Relaxed structures from a DFT study of Cu on C's site in C (Fd-3m)

They can include metastable forms and reference structures, such as a clean host or a free molecule. Learned potentials proposed many of the starting structures, and made any amorphous part.

A periodic cell (C215Cu, net moment 3 μB), relaxed in HSE06:
216
Lattice="0 0 10.6793 0 -10.6793 0 10.6793 0 0" pbc="T T T"
C 4.149 -6.819 0.301
C 2.081 -4.75 0.301
C 0.442 -10.237 0.445
C 4.006 -10.238 0.443
C 7.57 -10.24 0.444
C 2.227 -8.461 0.447
C 5.812 -8.482 0.443
C 9.342 -8.457 0.445
C 0.438 -6.673 0.447
C 7.568 -6.676 0.443
C 5.792 -4.896 0.447
C 9.341 -4.893 0.443
C 0.418 -3.088 0.443
C 4.003 -3.108 0.447
C 7.567 -3.112 0.445
C 2.223 -1.332 0.443
C 5.788 -1.333 0.445
C 9.339 -1.329 0.444
C 6.688 -9.357 1.333
C 10.222 -9.357 1.336
C 3.115 -9.349 1.335
C 1.307 -7.593 1.348
C 4.923 -7.593 1.322
C 8.455 -7.566 1.335
Cu 3.115 -5.785 1.335
C 6.679 -5.785 1.335
C 10.23 -5.785 1.335
C 1.307 -3.977 1.322
C 4.923 -3.977 1.348
C 8.455 -4.003 1.335
C 3.115 -2.221 1.335
C 6.688 -2.212 1.336
C 10.222 -2.212 1.333
C 1.333 -0.445 1.335
C 4.897 -0.445 1.335
C 8.455 -0.445 1.335
C 2.223 -10.238 2.226
C 5.788 -10.237 2.225
C 9.339 -10.24 2.225
C 0.418 -8.482 2.227
C 4.003 -8.461 2.223
C 7.567 -8.457 2.225
C 5.792 -6.673 2.223
C 9.341 -6.676 2.226
C 0.438 -4.896 2.223
C 7.568 -4.893 2.226
C 2.227 -3.108 2.223
C 5.812 -3.088 2.227
C 9.342 -3.112 2.225
C 0.442 -1.333 2.225
C 4.006 -1.332 2.226
C 7.57 -1.329 2.225
C 2.081 -6.819 2.369
C 4.149 -4.75 2.369
C 1.329 -9.355 3.12
C 4.895 -9.346 3.115
C 8.453 -9.347 3.117
C 3.102 -7.593 3.143
C 6.676 -7.565 3.115
C 10.224 -7.57 3.12
C 1.307 -5.798 3.143
C 4.923 -5.772 3.143
C 8.455 -5.785 3.116
C 3.128 -3.977 3.143
C 6.686 -3.999 3.12
C 10.233 -4.005 3.115
C 1.335 -2.223 3.115
C 4.9 -2.214 3.12
C 8.456 -2.223 3.117
C 3.115 -0.445 3.116
C 6.677 -0.443 3.117
C 10.232 -0.447 3.117
C 0.442 -10.24 4.008
C 4.005 -10.237 4.008
C 7.564 -10.234 4.006
C 2.223 -8.482 4.032
C 5.784 -8.454 4.004
C 9.339 -8.458 4.008
C 0.418 -6.677 4.032
C 4.003 -6.673 4.012
C 7.567 -6.675 4.008
C 2.227 -4.896 4.012
C 5.812 -4.893 4.032
C 9.342 -4.894 4.008
C 0.446 -3.116 4.004
C 4.007 -3.088 4.032
C 7.57 -3.111 4.008
C 2.225 -1.333 4.008
C 5.788 -1.33 4.008
C 9.345 -1.335 4.006
C 3.114 -9.357 4.908
C 6.674 -9.344 4.894
C 10.233 -9.346 4.897
C 1.329 -7.57 4.905
C 4.895 -7.565 4.896
C 8.453 -7.566 4.897
C 3.115 -5.785 4.899
C 6.688 -5.783 4.908
C 10.222 -5.786 4.908
C 1.335 -4.005 4.896
C 4.9 -3.999 4.905
C 8.456 -4.003 4.897
C 3.116 -2.212 4.908
C 6.677 -2.223 4.897
C 10.235 -2.225 4.894
C 1.333 -0.447 4.897
C 4.897 -0.443 4.897
C 8.455 -0.445 4.895
C 2.224 -10.24 5.79
C 5.786 -10.234 5.784
C 9.344 -10.235 5.785
C 0.442 -8.458 5.79
C 4.005 -8.457 5.787
C 7.564 -8.456 5.784
C 2.223 -6.676 5.788
C 5.788 -6.675 5.787
C 9.339 -6.675 5.79
C 0.442 -4.894 5.787
C 4.006 -4.893 5.788
C 7.57 -4.894 5.79
C 2.225 -3.112 5.787
C 5.788 -3.111 5.79
C 9.345 -3.114 5.784
C 0.444 -1.335 5.784
C 4.005 -1.329 5.79
C 7.565 -1.334 5.785
C 1.333 -9.347 6.676
C 4.897 -9.347 6.673
C 8.455 -9.345 6.675
C 3.115 -7.566 6.675
C 6.677 -7.566 6.673
C 10.232 -7.566 6.676
C 1.333 -5.785 6.675
C 4.897 -5.785 6.675
C 8.455 -5.785 6.675
C 3.115 -4.003 6.675
C 6.677 -4.003 6.676
C 10.232 -4.003 6.673
C 1.333 -2.223 6.673
C 4.897 -2.223 6.676
C 8.455 -2.224 6.675
C 3.115 -0.445 6.675
C 6.675 -0.445 6.675
C 10.234 -0.445 6.675
C 0.444 -10.234 7.565
C 4.005 -10.24 7.559
C 7.565 -10.235 7.564
C 2.225 -8.457 7.562
C 5.788 -8.458 7.559
C 9.345 -8.456 7.565
C 0.442 -6.675 7.562
C 4.006 -6.676 7.561
C 7.57 -6.675 7.559
C 2.223 -4.893 7.561
C 5.788 -4.894 7.562
C 9.339 -4.894 7.559
C 0.442 -3.111 7.559
C 4.005 -3.112 7.562
C 7.564 -3.114 7.565
C 2.224 -1.329 7.559
C 5.786 -1.335 7.565
C 9.344 -1.334 7.564
C 3.116 -9.357 8.442
C 4.9 -7.57 8.444
C 6.688 -5.786 8.442
C 10.222 -5.783 8.442
C 1.329 -3.999 8.444
C 3.114 -2.212 8.441
C 6.677 -9.346 8.452
C 10.235 -9.344 8.455
C 1.335 -7.565 8.453
C 8.456 -7.566 8.452
C 3.115 -5.785 8.45
C 4.895 -4.005 8.453
C 8.453 -4.003 8.452
C 6.674 -2.225 8.455
C 10.233 -2.223 8.452
C 1.333 -0.443 8.452
C 4.897 -0.447 8.452
C 8.455 -0.445 8.454
C 2.225 -10.237 9.341
C 5.788 -10.24 9.341
C 9.345 -10.234 9.343
C 0.446 -8.454 9.345
C 4.007 -8.482 9.317
C 7.57 -8.458 9.341
C 2.227 -6.673 9.338
C 5.812 -6.677 9.317
C 9.342 -6.675 9.341
C 0.418 -4.893 9.317
C 4.003 -4.896 9.338
C 7.567 -4.894 9.341
C 2.223 -3.088 9.317
C 5.784 -3.116 9.345
C 9.339 -3.111 9.341
C 0.442 -1.33 9.341
C 4.005 -1.333 9.341
C 7.564 -1.335 9.343
C 4.9 -9.355 10.229
C 1.335 -9.346 10.234
C 8.456 -9.347 10.232
C 3.128 -7.593 10.206
C 6.686 -7.57 10.229
C 10.233 -7.565 10.234
C 1.307 -5.772 10.206
C 4.923 -5.798 10.206
C 8.455 -5.785 10.233
C 3.102 -3.977 10.206
C 6.676 -4.005 10.234
C 10.224 -3.999 10.229
C 1.329 -2.214 10.229
C 4.895 -2.223 10.234
C 8.453 -2.223 10.232
C 3.115 -0.445 10.233
C 6.677 -0.447 10.232
C 10.232 -0.443 10.232

A periodic cell (C215Cu, charge +1, net moment 2 μB), relaxed in HSE06:
216
Lattice="0 0 10.6793 0 -10.6793 0 10.6793 0 0" pbc="T T T"
C 4.192 -6.819 0.3
C 2.08 -4.708 0.3
C 0.444 -10.234 0.446
C 4.008 -10.237 0.444
C 7.572 -10.241 0.444
C 5.82 -8.487 0.44
C 9.345 -8.456 0.446
C 7.571 -6.677 0.443
C 5.797 -4.899 0.441
C 9.341 -4.892 0.444
C 0.412 -3.079 0.44
C 4 -3.102 0.441
C 7.566 -3.113 0.443
C 2.222 -1.328 0.443
C 5.787 -1.333 0.443
C 9.338 -1.327 0.444
C 2.231 -8.459 0.451
C 0.44 -6.668 0.451
C 6.691 -9.36 1.335
C 10.225 -9.353 1.337
C 3.117 -9.349 1.337
C 1.316 -7.583 1.348
C 4.935 -7.599 1.325
C 8.456 -7.566 1.336
Cu 3.062 -5.837 1.283
C 6.682 -5.786 1.334
C 10.23 -5.782 1.337
C 1.301 -3.965 1.325
C 4.903 -3.996 1.329
C 8.454 -4.002 1.335
C 3.113 -2.218 1.334
C 6.68 -2.219 1.332
C 10.219 -2.209 1.335
C 1.333 -0.443 1.336
C 4.897 -0.446 1.335
C 8.453 -0.446 1.335
C 2.223 -10.237 2.228
C 5.788 -10.238 2.225
C 9.339 -10.239 2.227
C 0.422 -8.477 2.237
C 4.004 -8.464 2.225
C 7.569 -8.459 2.226
C 5.797 -6.679 2.22
C 9.341 -6.676 2.228
C 0.436 -4.895 2.225
C 7.568 -4.894 2.225
C 2.22 -3.102 2.22
C 5.801 -3.098 2.231
C 9.341 -3.111 2.225
C 0.441 -1.331 2.226
C 4.005 -1.332 2.225
C 7.566 -1.333 2.226
C 4.117 -4.783 2.337
C 2.08 -6.819 2.412
C 1.33 -9.356 3.124
C 4.896 -9.348 3.116
C 8.453 -9.348 3.118
C 6.678 -7.567 3.116
C 10.223 -7.569 3.124
C 4.903 -5.791 3.123
C 8.454 -5.785 3.117
C 3.108 -3.996 3.123
C 6.679 -4.003 3.116
C 10.231 -4.003 3.116
C 1.332 -2.221 3.116
C 4.896 -2.22 3.116
C 8.453 -2.224 3.116
C 3.115 -0.446 3.117
C 6.675 -0.446 3.116
C 10.231 -0.446 3.118
C 3.105 -7.599 3.155
C 1.301 -5.795 3.155
C 0.44 -10.24 4.01
C 4.005 -10.238 4.008
C 7.564 -10.236 4.006
C 2.22 -8.487 4.04
C 5.785 -8.456 4.005
C 9.338 -8.459 4.01
C 0.412 -6.68 4.04
C 4 -6.679 4.018
C 7.566 -6.676 4.007
C 2.22 -4.899 4.018
C 5.801 -4.889 4.021
C 9.341 -4.894 4.008
C 0.444 -3.115 4.005
C 4.01 -3.098 4.021
C 7.567 -3.112 4.007
C 2.223 -1.333 4.007
C 5.787 -1.333 4.007
C 9.343 -1.336 4.006
C 3.114 -9.36 4.911
C 6.675 -9.346 4.895
C 10.232 -9.347 4.899
C 1.328 -7.572 4.911
C 4.896 -7.567 4.898
C 8.452 -7.567 4.898
C 3.113 -5.786 4.902
C 6.68 -5.787 4.9
C 10.219 -5.785 4.911
C 1.332 -4.003 4.898
C 4.896 -4.003 4.9
C 8.453 -4.004 4.896
C 3.112 -2.219 4.9
C 6.675 -2.225 4.895
C 10.233 -2.225 4.895
C 1.333 -0.447 4.898
C 4.896 -0.446 4.896
C 8.454 -0.446 4.896
C 2.224 -10.241 5.792
C 5.786 -10.236 5.784
C 9.343 -10.236 5.786
C 0.441 -8.459 5.794
C 4.005 -8.459 5.789
C 7.564 -8.457 5.785
C 2.222 -6.677 5.792
C 5.787 -6.676 5.786
C 9.338 -6.675 5.792
C 0.441 -4.894 5.789
C 4.005 -4.894 5.788
C 7.566 -4.894 5.786
C 2.223 -3.113 5.786
C 5.787 -3.112 5.787
C 9.343 -3.114 5.784
C 0.443 -1.335 5.785
C 4.006 -1.333 5.786
C 7.565 -1.335 5.785
C 1.334 -9.346 6.679
C 4.898 -9.348 6.673
C 8.455 -9.345 6.675
C 3.116 -7.566 6.677
C 6.678 -7.567 6.673
C 10.232 -7.566 6.679
C 1.333 -5.784 6.677
C 4.897 -5.785 6.674
C 8.453 -5.785 6.674
C 3.115 -4.002 6.674
C 6.675 -4.004 6.673
C 10.231 -4.002 6.673
C 1.333 -2.221 6.673
C 4.896 -2.224 6.673
C 8.454 -2.224 6.674
C 3.114 -0.446 6.674
C 6.675 -0.446 6.674
C 10.233 -0.444 6.675
C 0.444 -10.233 7.566
C 4.007 -10.239 7.56
C 7.566 -10.236 7.563
C 2.226 -8.456 7.565
C 5.79 -8.459 7.559
C 9.346 -8.455 7.566
C 0.444 -6.673 7.565
C 4.008 -6.676 7.562
C 7.572 -6.675 7.558
C 2.223 -4.892 7.562
C 5.788 -4.894 7.561
C 9.339 -4.892 7.56
C 0.44 -3.109 7.559
C 4.005 -3.111 7.561
C 7.564 -3.114 7.563
C 2.224 -1.327 7.558
C 5.786 -1.336 7.563
C 9.343 -1.333 7.563
C 3.117 -9.353 8.446
C 4.904 -7.569 8.443
C 6.691 -5.785 8.439
C 10.225 -5.782 8.446
C 1.33 -3.995 8.443
C 3.114 -2.209 8.439
C 6.679 -9.347 8.452
C 10.236 -9.343 8.456
C 1.337 -7.563 8.456
C 8.459 -7.566 8.452
C 3.117 -5.782 8.45
C 4.896 -4.003 8.451
C 8.453 -4.002 8.451
C 6.675 -2.225 8.453
C 10.232 -2.221 8.452
C 1.334 -0.441 8.452
C 4.898 -0.446 8.451
C 8.455 -0.444 8.454
C 2.226 -10.234 9.343
C 5.79 -10.24 9.34
C 9.346 -10.233 9.344
C 0.448 -8.451 9.347
C 4.017 -8.477 9.322
C 7.574 -8.459 9.34
C 2.231 -6.668 9.34
C 5.82 -6.68 9.312
C 9.345 -6.673 9.343
C 0.422 -4.883 9.322
C 4.004 -4.895 9.335
C 7.569 -4.894 9.34
C 2.22 -3.079 9.312
C 5.785 -3.115 9.343
C 9.338 -3.109 9.34
C 0.441 -1.326 9.34
C 4.005 -1.331 9.34
C 7.564 -1.335 9.342
C 4.904 -9.356 10.23
C 1.337 -9.343 10.236
C 8.459 -9.346 10.233
C 3.128 -7.583 10.215
C 6.691 -7.572 10.227
C 10.236 -7.563 10.236
C 1.316 -5.771 10.215
C 4.935 -5.795 10.2
C 8.456 -5.784 10.233
C 3.105 -3.965 10.2
C 6.678 -4.003 10.232
C 10.223 -3.995 10.23
C 1.328 -2.208 10.227
C 4.896 -2.221 10.232
C 8.452 -2.221 10.232
C 3.116 -0.443 10.233
C 6.678 -0.447 10.232
C 10.232 -0.441 10.233

A periodic cell (C215Cu, charge -2, net moment 1 μB), relaxed in HSE06:
216
Lattice="0 0 10.6793 0 -10.6793 0 10.6793 0 0" pbc="T T T"
C 0.444 -10.237 0.442
C 4.001 -10.244 0.436
C 7.563 -10.234 0.447
C 2.215 -8.458 0.436
C 5.757 -8.487 0.406
C 9.345 -8.454 0.447
C 0.445 -6.675 0.444
C 3.972 -6.702 0.406
C 7.58 -6.663 0.43
C 2.225 -4.897 0.447
C 5.797 -4.879 0.43
C 9.349 -4.893 0.443
C 0.444 -3.114 0.444
C 4.005 -3.114 0.447
C 7.566 -3.11 0.443
C 2.222 -1.336 0.442
C 5.785 -1.335 0.444
C 9.345 -1.336 0.444
C 4.757 -7.702 1.159
C 6.781 -5.678 1.228
C 3.09 -9.369 1.334
C 6.674 -9.344 1.336
C 10.238 -9.349 1.335
C 1.334 -7.565 1.332
C 8.458 -7.568 1.34
C 3.115 -5.785 1.336
C 10.235 -5.785 1.335
C 1.332 -4.001 1.335
C 4.891 -4.001 1.34
C 8.473 -3.986 1.34
C 3.111 -2.221 1.335
C 6.675 -2.224 1.335
C 10.238 -2.221 1.336
C 1.328 -0.452 1.334
C 4.894 -0.445 1.332
C 8.458 -0.448 1.335
C 9.364 -10.253 2.228
C 2.212 -10.247 2.219
C 5.787 -10.232 2.222
C 0.447 -8.455 2.224
C 3.985 -8.474 2.19
C 2.227 -6.672 2.222
C 9.346 -6.676 2.226
C 0.445 -4.893 2.225
C 7.58 -4.879 2.213
C 2.206 -3.095 2.228
C 5.783 -3.113 2.226
C 9.354 -3.105 2.224
C 0.444 -1.336 2.225
C 4.004 -1.333 2.224
C 7.566 -1.335 2.225
C 7.604 -8.487 2.253
Cu 5.747 -6.712 2.263
C 3.972 -4.855 2.253
C 8.491 -9.378 3.11
C 1.336 -9.345 3.113
C 4.903 -9.339 3.106
C 3.12 -7.556 3.106
C 10.239 -7.566 3.116
C 1.334 -5.782 3.115
C 8.458 -5.79 3.118
C 3.081 -3.968 3.11
C 6.669 -4.001 3.118
C 10.236 -4.002 3.116
C 1.327 -2.215 3.114
C 4.893 -2.22 3.116
C 8.457 -2.223 3.116
C 10.244 -0.453 3.114
C 3.114 -0.444 3.113
C 6.677 -0.445 3.115
C 6.85 -7.702 3.252
C 4.757 -5.609 3.252
C 0.45 -10.235 4.005
C 4.011 -10.229 3.999
C 7.573 -10.244 4.009
C 5.819 -8.474 4.024
C 9.359 -8.46 4.011
C 2.231 -8.449 3.999
C 0.447 -6.673 4.005
C 7.604 -6.702 4.037
C 3.985 -6.64 4.024
C 2.215 -4.886 4.009
C 5.757 -4.856 4.037
C 9.345 -4.897 4.004
C 0.443 -3.112 4.006
C 3.999 -3.1 4.011
C 7.562 -3.114 4.004
C 2.224 -1.33 4.005
C 5.786 -1.333 4.005
C 9.348 -1.337 4.006
C 6.676 -9.369 4.92
C 3.12 -9.339 4.889
C 10.242 -9.347 4.897
C 1.336 -7.563 4.896
C 4.903 -7.556 4.889
C 8.491 -7.56 4.929
C 3.09 -5.784 4.92
C 6.674 -5.785 4.894
C 10.238 -5.784 4.899
C 1.33 -4.001 4.897
C 4.9 -3.968 4.929
C 8.453 -4.006 4.894
C 3.113 -2.217 4.897
C 6.675 -2.221 4.899
C 10.234 -2.225 4.896
C 1.337 -0.442 4.894
C 4.896 -0.443 4.896
C 8.458 -0.449 4.897
C 2.228 -10.231 5.781
C 5.79 -10.247 5.798
C 9.348 -10.235 5.786
C 0.45 -8.455 5.786
C 7.573 -8.458 5.795
C 4.011 -8.449 5.779
C 2.212 -6.669 5.798
C 5.787 -6.672 5.782
C 9.364 -6.678 5.804
C 0.444 -4.892 5.787
C 4.001 -4.886 5.795
C 7.563 -4.897 5.785
C 2.224 -3.112 5.786
C 5.781 -3.095 5.804
C 9.344 -3.116 5.785
C 0.446 -1.334 5.785
C 4.004 -1.33 5.786
C 7.567 -1.336 5.787
C 1.337 -9.344 6.672
C 4.896 -9.345 6.673
C 8.458 -9.347 6.679
C 3.114 -7.563 6.673
C 6.677 -7.565 6.675
C 10.244 -7.563 6.683
C 1.328 -5.784 6.681
C 4.894 -5.782 6.675
C 8.458 -5.784 6.678
C 3.112 -4.001 6.679
C 6.675 -4.001 6.678
C 10.233 -4.004 6.675
C 1.335 -2.224 6.675
C 4.896 -2.215 6.683
C 8.455 -2.226 6.675
C 6.675 -0.452 6.681
C 3.115 -0.442 6.672
C 10.236 -0.445 6.675
C 0.446 -10.234 7.564
C 4.004 -10.235 7.56
C 7.567 -10.237 7.566
C 2.224 -8.455 7.56
C 5.786 -8.455 7.562
C 9.348 -8.456 7.566
C 0.444 -6.675 7.566
C 4.004 -6.673 7.562
C 7.566 -6.675 7.565
C 2.222 -4.892 7.566
C 5.785 -4.893 7.565
C 9.345 -4.894 7.565
C 0.445 -3.114 7.565
C 4.003 -3.112 7.567
C 7.566 -3.114 7.565
C 2.225 -1.334 7.564
C 5.784 -1.336 7.566
C 9.345 -1.335 7.565
C 3.113 -9.347 8.447
C 1.327 -7.563 8.445
C 4.893 -7.566 8.45
C 4.896 -0.453 8.445
C 6.675 -9.349 8.451
C 10.234 -9.345 8.455
C 8.457 -7.566 8.453
C 3.111 -5.784 8.451
C 6.675 -5.785 8.453
C 10.238 -5.785 8.451
C 1.334 -4.004 8.456
C 4.893 -4.002 8.453
C 8.455 -4.004 8.453
C 3.114 -2.225 8.455
C 6.674 -2.221 8.451
C 10.234 -2.225 8.455
C 1.335 -0.445 8.453
C 8.455 -0.446 8.456
C 5.781 -10.253 9.324
C 2.224 -10.235 9.341
C 9.344 -10.235 9.345
C 0.443 -8.456 9.341
C 3.999 -8.46 9.33
C 7.562 -8.454 9.344
C 2.206 -6.678 9.324
C 5.783 -6.676 9.343
C 9.354 -6.673 9.335
C 0.444 -4.894 9.344
C 4.005 -4.897 9.344
C 7.566 -4.893 9.339
C 2.225 -3.116 9.345
C 5.786 -3.105 9.335
C 9.344 -3.115 9.345
C 0.445 -1.335 9.344
C 4.003 -1.337 9.341
C 7.566 -1.336 9.344
C 4.9 -9.378 10.198
C 1.33 -9.347 10.23
C 8.453 -9.344 10.236
C 3.081 -7.56 10.198
C 6.669 -7.568 10.231
C 10.236 -7.566 10.232
C 1.332 -5.784 10.231
C 4.891 -5.79 10.231
C 8.473 -5.79 10.216
C 3.115 -4.006 10.236
C 6.669 -3.986 10.216
C 10.235 -4.004 10.233
C 1.334 -2.226 10.234
C 4.893 -2.223 10.232
C 8.455 -2.224 10.233
C 3.112 -0.449 10.23
C 6.675 -0.448 10.231
C 10.233 -0.446 10.234

A periodic cell (C215Cu, charge -1, net moment 2 μB), relaxed in HSE06:
216
Lattice="0 0 10.6793 0 -10.6793 0 10.6793 0 0" pbc="T T T"
C 4.13 -6.793 0.327
C 2.11 -4.718 0.269
C 0.441 -10.236 0.446
C 4.006 -10.236 0.445
C 7.569 -10.238 0.446
C 5.806 -8.477 0.448
C 9.344 -8.455 0.447
C 7.566 -6.675 0.445
C 5.786 -4.895 0.446
C 9.345 -4.893 0.443
C 0.418 -3.084 0.442
C 4.001 -3.105 0.437
C 7.566 -3.113 0.444
C 2.223 -1.33 0.442
C 5.788 -1.332 0.443
C 9.336 -1.327 0.444
C 2.226 -8.46 0.452
C 0.453 -6.668 0.452
C 6.685 -9.355 1.334
C 10.22 -9.359 1.34
C 3.115 -9.349 1.338
C 4.914 -7.587 1.325
C 8.455 -7.565 1.336
Cu 3.026 -5.785 1.335
C 6.675 -5.785 1.335
C 10.238 -5.785 1.335
C 1.315 -3.97 1.304
C 4.913 -3.982 1.345
C 8.455 -4.004 1.334
C 3.115 -2.221 1.331
C 6.685 -2.214 1.335
C 10.22 -2.21 1.33
C 1.333 -0.445 1.335
C 4.896 -0.445 1.335
C 8.452 -0.445 1.335
C 1.316 -7.599 1.366
C 2.223 -10.239 2.228
C 5.788 -10.238 2.226
C 9.336 -10.242 2.225
C 0.418 -8.485 2.228
C 4.001 -8.465 2.233
C 7.566 -8.457 2.226
C 5.786 -6.674 2.224
C 9.345 -6.676 2.226
C 0.453 -4.901 2.218
C 7.566 -4.895 2.225
C 2.226 -3.11 2.218
C 5.806 -3.093 2.221
C 9.344 -3.114 2.223
C 0.441 -1.334 2.224
C 4.006 -1.333 2.225
C 7.569 -1.332 2.224
C 4.13 -4.777 2.342
C 2.111 -6.851 2.401
C 1.33 -9.36 3.126
C 4.895 -9.349 3.117
C 8.452 -9.347 3.117
C 6.674 -7.564 3.115
C 10.225 -7.572 3.122
C 1.316 -5.816 3.149
C 4.913 -5.775 3.137
C 8.455 -5.786 3.115
C 3.127 -3.986 3.134
C 6.681 -4.002 3.117
C 10.239 -4.009 3.11
C 1.336 -2.225 3.112
C 4.898 -2.218 3.117
C 8.456 -2.226 3.115
C 3.115 -0.447 3.117
C 6.676 -0.446 3.116
C 10.231 -0.449 3.117
C 3.094 -7.62 3.17
C 0.441 -10.242 4.009
C 4.005 -10.241 4.011
C 7.563 -10.235 4.006
C 2.229 -8.499 4.049
C 5.783 -8.455 4.006
C 9.339 -8.458 4.009
C 0.419 -6.677 4.035
C 4.001 -6.682 4.014
C 7.566 -6.676 4.007
C 2.226 -4.902 4.009
C 5.806 -4.898 4.027
C 9.344 -4.897 4.006
C 0.447 -3.118 4.001
C 4.004 -3.095 4.025
C 7.568 -3.114 4.005
C 2.224 -1.335 4.006
C 5.787 -1.333 4.007
C 9.344 -1.338 4.005
C 3.112 -9.369 4.919
C 6.674 -9.345 4.895
C 10.232 -9.347 4.898
C 1.33 -7.575 4.91
C 4.895 -7.566 4.899
C 8.452 -7.567 4.898
C 3.115 -5.788 4.899
C 6.685 -5.784 4.906
C 10.22 -5.789 4.909
C 1.336 -4.008 4.894
C 4.898 -4.002 4.902
C 8.456 -4.005 4.894
C 3.116 -2.215 4.904
C 6.676 -2.225 4.895
C 10.234 -2.227 4.892
C 1.333 -0.449 4.898
C 4.896 -0.446 4.897
C 8.454 -0.446 4.895
C 2.225 -10.245 5.795
C 5.785 -10.235 5.785
C 9.343 -10.236 5.786
C 0.441 -8.459 5.793
C 4.005 -8.46 5.791
C 7.563 -8.456 5.786
C 2.223 -6.678 5.789
C 5.787 -6.676 5.788
C 9.336 -6.675 5.792
C 0.441 -4.896 5.786
C 4.006 -4.895 5.786
C 7.569 -4.895 5.788
C 2.224 -3.113 5.784
C 5.787 -3.113 5.786
C 9.344 -3.115 5.782
C 0.443 -1.337 5.783
C 4.005 -1.331 5.789
C 7.564 -1.335 5.784
C 1.333 -9.347 6.679
C 4.896 -9.346 6.676
C 8.454 -9.345 6.676
C 3.115 -7.566 6.677
C 6.676 -7.566 6.675
C 10.231 -7.566 6.678
C 1.333 -5.785 6.675
C 4.896 -5.785 6.675
C 8.452 -5.785 6.675
C 3.115 -4.003 6.672
C 6.676 -4.003 6.674
C 10.231 -4.003 6.671
C 1.333 -2.222 6.67
C 4.896 -2.223 6.673
C 8.454 -2.224 6.673
C 3.114 -0.445 6.675
C 6.675 -0.445 6.675
C 10.233 -0.445 6.675
C 0.443 -10.233 7.566
C 4.005 -10.238 7.56
C 7.564 -10.234 7.565
C 2.224 -8.456 7.565
C 5.787 -8.456 7.563
C 9.344 -8.454 7.567
C 0.441 -6.674 7.563
C 4.006 -6.674 7.563
C 7.569 -6.674 7.561
C 2.223 -4.891 7.56
C 5.787 -4.893 7.561
C 9.336 -4.894 7.557
C 0.441 -3.11 7.556
C 4.005 -3.109 7.558
C 7.563 -3.114 7.564
C 2.225 -1.324 7.554
C 5.785 -1.335 7.564
C 9.343 -1.334 7.563
C 3.116 -9.354 8.445
C 4.898 -7.567 8.448
C 6.685 -5.785 8.444
C 10.22 -5.78 8.44
C 1.33 -3.994 8.439
C 4.895 -4.003 8.45
C 3.112 -2.201 8.43
C 6.676 -9.344 8.455
C 10.234 -9.342 8.457
C 1.336 -7.561 8.455
C 8.456 -7.565 8.455
C 3.115 -5.781 8.45
C 8.452 -4.002 8.452
C 6.674 -2.224 8.454
C 10.232 -2.222 8.451
C 1.332 -0.441 8.451
C 4.896 -0.444 8.452
C 8.454 -0.444 8.454
C 2.224 -10.234 9.343
C 5.787 -10.236 9.343
C 9.344 -10.232 9.344
C 0.447 -8.451 9.348
C 4.004 -8.475 9.324
C 7.568 -8.455 9.344
C 2.226 -6.667 9.34
C 5.806 -6.671 9.322
C 9.344 -6.673 9.344
C 0.419 -4.892 9.314
C 4.001 -4.887 9.335
C 7.566 -4.894 9.342
C 2.229 -3.07 9.3
C 5.783 -3.114 9.343
C 9.339 -3.111 9.34
C 0.441 -1.327 9.34
C 4.005 -1.329 9.338
C 7.563 -1.334 9.343
C 4.898 -9.351 10.232
C 1.336 -9.344 10.237
C 8.456 -9.344 10.234
C 3.127 -7.584 10.215
C 6.681 -7.567 10.232
C 10.239 -7.56 10.239
C 1.316 -5.753 10.2
C 4.913 -5.795 10.212
C 8.455 -5.784 10.234
C 6.674 -4.005 10.234
C 10.225 -3.998 10.227
C 3.094 -3.949 10.179
C 1.33 -2.209 10.223
C 4.895 -2.22 10.233
C 8.452 -2.222 10.232
C 3.115 -0.443 10.232
C 6.676 -0.444 10.233
C 10.231 -0.441 10.233
